Relaxed structures: I41md NbAs(001) on P63/mmc Ti3Al(10-10)

7 cells of NbAs(001) on 3 of Ti3Al(10-10), with [1-20] along [1-213]; the film is strained by +0.0% and −4.6% in the plane and +2.8% along its normal. The learned potential PET-MAD placed the film on the substrate, for up to three pairs of terminations. DFT then relaxed up to 6 Å on each side of the interface, with the rest of the substrate held and the rest of the film rigid, and the same atoms of each slab alone.

The interface (18 Al, 28 As, 28 Nb and 54 Ti atoms), relaxed in r2SCAN+rVV10:
128
Lattice="4.6238 5.7405 0 -9.2475 5.7405 0 0 0 38.4" pbc="T T F"
Ti -1.16 1.369 6.763
Ti -5.783 4.375 6.76
Ti -1.16 4.375 6.76
Ti 3.464 4.375 6.76
Ti -5.784 7.109 6.763
Ti -1.16 7.109 6.763
Al -3.471 2.872 7.421
Al 1.153 2.872 7.421
Al -3.471 8.613 7.421
Ti -8.093 5.742 7.545
Ti -3.469 5.742 7.545
Ti 1.155 5.742 7.545
Ti -1.157 2.871 9.062
Ti -5.781 8.611 9.062
Ti -1.157 8.611 9.062
Al -5.783 5.742 9.154
Al -1.159 5.742 9.154
Al 3.465 5.742 9.154
Ti -3.47 4.33 9.919
Ti 1.153 4.33 9.919
Ti -8.093 7.154 9.919
Ti -3.469 7.154 9.919
Ti 1.155 7.154 9.919
Ti -3.47 10.07 9.919
Ti -1.156 1.405 11.617
Ti -5.78 4.335 11.617
Ti -1.156 4.335 11.617
Ti 3.468 4.335 11.617
Ti -5.78 7.146 11.617
Ti -1.156 7.146 11.617
Al -8.092 5.74 12.428
Al -3.468 5.74 12.428
Al 1.156 5.74 12.428
Ti -3.468 2.87 12.463
Ti 1.156 2.87 12.463
Ti -3.468 8.611 12.463
Al -1.156 2.87 14.085
Ti -5.78 5.74 14.051
Ti -1.156 5.74 14.051
Ti 3.468 5.74 14.051
Al -5.78 8.611 14.085
Al -1.156 8.611 14.085
Ti 1.156 1.465 14.896
Ti -3.468 4.276 14.896
Ti 1.156 4.276 14.896
Ti -3.468 7.205 14.896
Ti 1.156 7.205 14.896
Ti -3.468 10.016 14.896
Ti -1.144 1.517 16.538
Ti -1.137 4.34 16.543
Ti -5.813 7.202 16.608
Ti -5.794 10.008 16.574
Ti -5.809 4.293 16.67
Ti -1.161 7.262 16.652
Al -3.482 2.854 17.329
Ti -3.473 5.767 17.317
Al 1.152 2.898 17.374
Ti 1.169 5.733 17.353
Ti -8.118 5.793 17.433
Al -3.472 8.657 17.412
Ti -1.064 3.028 18.9
Al 3.419 5.801 18.891
Ti -5.916 8.52 18.995
Al -0.961 5.848 19.128
Al -5.958 5.694 19.283
Ti -3.344 4.421 19.443
Ti -1.214 8.667 19.396
Ti -3.498 7.053 19.563
Ti 1.295 4.487 19.948
Ti 1.445 7.46 19.851
Ti -3.895 9.95 19.895
Ti 0.884 1.432 19.97
Nb -0.837 3.529 21.622
Nb 3.266 5.972 21.663
Nb -6.519 8.424 21.712
Nb -4.075 4.366 21.8
Nb -0.211 6.746 21.757
Nb -7.233 5.208 21.877
Nb -3.36 7.705 21.915
As 0.603 1.543 22.693
As -2.763 2.242 22.684
As 1.242 4.732 22.666
As -2.098 5.533 22.814
As -5.304 6.432 22.846
As -1.362 8.863 22.78
As -4.661 9.78 22.773
Nb -1.068 1.867 24.679
Nb 2.871 4.341 24.703
Nb -0.394 5.141 24.715
Nb -7.03 6.803 24.737
Nb 0.27 8.427 24.723
Nb -3.046 9.248 24.746
Nb -3.7 5.976 24.796
As 0.901 3.103 25.762
As -2.37 3.907 25.769
As -5.699 4.742 25.784
As 1.581 6.383 25.757
As -1.702 7.202 25.785
As -5.049 8.04 25.779
As -4.389 11.309 25.764
Nb 0.582 1.464 27.763
Nb -2.72 2.284 27.763
Nb 1.243 4.744 27.763
Nb -2.06 5.564 27.763
Nb -5.363 6.384 27.763
Nb -1.399 8.844 27.763
Nb -4.702 9.664 27.763
As -0.739 3.513 28.782
As -4.042 4.333 28.782
As -7.345 5.153 28.782
As 3.224 5.973 28.782
As -0.079 6.793 28.782
As -3.382 7.613 28.782
As -6.684 8.433 28.782
Nb 0.913 3.1 30.768
Nb -2.39 3.92 30.768
Nb -5.692 4.74 30.768
Nb 1.573 6.38 30.768
Nb -1.729 7.2 30.768
Nb -5.032 8.02 30.768
Nb -4.371 11.3 30.768
As -1.071 1.87 31.77
As 2.892 4.33 31.77
As -0.41 5.15 31.77
As -3.713 5.97 31.77
As -7.016 6.79 31.77
As 0.25 8.43 31.77
As -3.053 9.25 31.77

The strained slab of I41md NbAs(001) alone (28 As and 28 Nb atoms), relaxed in r2SCAN+rVV10:
56
Lattice="4.6238 5.7405 0 -9.2475 5.7405 0 0 0 23.04" pbc="T T F"
Nb -0.765 3.569 6.51
Nb -4.068 4.389 6.51
Nb -7.37 5.209 6.51
Nb 3.198 6.029 6.51
Nb -0.104 6.849 6.51
Nb -3.407 7.67 6.51
Nb -6.71 8.49 6.51
As 0.556 1.519 7.435
As -2.747 2.339 7.435
As 1.217 4.799 7.435
As -2.086 5.619 7.435
As -5.389 6.439 7.435
As -1.426 8.9 7.435
As -4.728 9.72 7.435
Nb -1.095 1.929 9.408
Nb -4.398 2.749 9.408
Nb 2.868 4.39 9.408
Nb -0.435 5.21 9.408
Nb -3.737 6.03 9.408
Nb -7.04 6.85 9.408
Nb -3.077 9.31 9.408
As 0.886 3.159 10.447
As -2.416 3.98 10.447
As -5.719 4.8 10.447
As -9.022 5.62 10.447
As 1.547 6.44 10.447
As -1.756 7.26 10.447
As -5.058 8.08 10.447
Nb 0.557 1.519 12.427
Nb -2.746 2.339 12.427
Nb 1.217 4.8 12.427
Nb -2.086 5.62 12.427
Nb -5.388 6.44 12.427
Nb -1.425 8.9 12.427
Nb -4.728 9.72 12.427
As -0.765 3.569 13.447
As -4.068 4.389 13.447
As -7.371 5.209 13.447
As 3.198 6.029 13.447
As -0.105 6.849 13.447
As -3.408 7.669 13.447
As -6.71 8.489 13.447
Nb 0.887 3.156 15.433
Nb -2.416 3.976 15.433
Nb -5.718 4.796 15.433
Nb -9.021 5.616 15.433
Nb 1.548 6.436 15.433
Nb -1.755 7.256 15.433
Nb -5.058 8.076 15.433
As -1.097 1.926 16.435
As -4.4 2.746 16.435
As 2.866 4.386 16.435
As -0.436 5.206 16.435
As -3.739 6.026 16.435
As -7.042 6.846 16.435
As -3.079 9.306 16.435

The interface (18 Al, 28 As, 28 Nb and 54 Ti atoms), relaxed in r2SCAN+rVV10:
128
Lattice="4.6238 5.7405 0 -9.2475 5.7405 0 0 0 38.4" pbc="T T F"
Al -1.158 2.874 6.692
Ti -5.781 5.745 6.654
Ti -1.157 5.745 6.654
Ti 3.467 5.745 6.654
Al -5.782 8.614 6.692
Al -1.158 8.614 6.692
Ti 1.154 1.465 7.507
Ti -3.463 4.28 7.507
Ti 1.161 4.28 7.507
Ti -3.47 7.205 7.507
Ti 1.154 7.205 7.507
Ti -3.463 10.021 7.507
Ti -1.159 1.438 9.143
Ti -5.779 4.302 9.145
Ti -1.155 4.302 9.145
Ti -5.782 7.178 9.143
Ti -1.159 7.179 9.143
Ti -5.779 10.043 9.145
Al -3.472 2.872 9.976
Al 1.152 2.872 9.976
Ti -8.091 5.743 10.002
Ti -3.468 5.743 10.002
Ti 1.156 5.743 10.002
Al -3.472 8.612 9.976
Ti -1.156 2.87 11.586
Al -5.78 5.74 11.621
Al -1.156 5.74 11.621
Al 3.468 5.74 11.621
Ti -5.78 8.611 11.586
Ti -1.156 8.611 11.586
Ti -3.468 4.335 12.432
Ti 1.156 4.335 12.432
Ti -8.092 7.146 12.432
Ti -3.468 7.146 12.432
Ti 1.156 7.146 12.432
Ti -3.468 10.076 12.432
Ti -1.156 1.405 14.124
Ti -5.78 4.335 14.124
Ti -1.156 4.335 14.124
Ti 3.468 4.335 14.124
Ti -5.78 7.146 14.124
Ti -1.156 7.146 14.124
Al -8.092 5.74 14.935
Al -3.468 5.74 14.935
Al 1.156 5.74 14.935
Ti -3.468 2.87 14.97
Ti 1.156 2.87 14.97
Ti -3.468 8.611 14.97
Ti -1.155 5.758 16.539
Al -1.155 2.892 16.589
Ti -5.8 5.739 16.572
Ti 3.471 5.819 16.626
Al -5.781 8.623 16.649
Al -1.176 8.645 16.556
Ti 1.164 1.558 17.323
Ti -3.495 4.276 17.305
Ti 1.147 7.223 17.343
Ti 1.199 4.392 17.438
Ti -3.496 7.119 17.392
Ti -3.514 9.928 17.378
Ti -1.083 7.396 18.938
Ti -1.306 4.279 18.959
Ti -5.554 4.668 19.043
Ti -1.359 1.346 19.136
Ti -8.046 5.828 19.329
Ti -5.683 7.492 19.471
Al 0.944 2.816 19.704
Al -3.192 8.852 19.785
Al -3.552 2.99 20.028
Ti 3.392 4.499 19.958
Ti 0.659 5.644 20.087
Ti -3.175 6.085 20.058
Nb -1.642 4.251 21.791
Nb -5.13 5.108 21.779
Nb -8.342 5.987 21.84
Nb -1.11 7.651 21.757
Nb 2.291 6.798 21.894
Nb -4.446 8.379 22.038
Nb 1.637 3.497 22.096
As -3.714 3.105 22.836
As 0.247 5.603 22.849
As -3.054 6.312 22.813
As -0.388 2.261 22.924
As 3.599 4.781 22.908
As -6.38 7.132 22.935
As -2.425 9.641 22.884
Nb -5.365 3.488 24.841
Nb -1.414 5.945 24.822
Nb 1.239 1.848 24.898
Nb -2.074 2.671 24.861
Nb 1.896 5.137 24.855
Nb -4.691 6.752 24.856
Nb -4.034 10.048 24.879
As -0.754 0.623 25.911
As -0.091 3.908 25.899
As -3.386 4.716 25.897
As -6.673 5.529 25.912
As 0.567 7.178 25.893
As -2.717 7.992 25.896
As -6.021 8.82 25.906
Nb -0.412 2.258 27.894
Nb -3.715 3.078 27.894
Nb 3.551 4.718 27.894
Nb 0.248 5.538 27.894
Nb -3.055 6.358 27.894
Nb -6.357 7.178 27.894
Nb -2.394 9.639 27.894
As 1.568 3.487 28.914
As -1.734 4.308 28.914
As -5.037 5.128 28.914
As -8.34 5.948 28.914
As 2.229 6.768 28.914
As -1.074 7.588 28.914
As -4.376 8.408 28.914
Nb -0.742 0.614 30.9
Nb -0.082 3.894 30.9
Nb -3.384 4.714 30.9
Nb -6.687 5.534 30.9
Nb 0.579 7.175 30.9
Nb -2.724 7.995 30.9
Nb -6.027 8.815 30.9
As 1.237 1.844 31.902
As -2.066 2.664 31.902
As -5.369 3.484 31.902
As 1.897 5.125 31.902
As -1.405 5.945 31.902
As -4.708 6.765 31.902
As -4.048 10.045 31.902
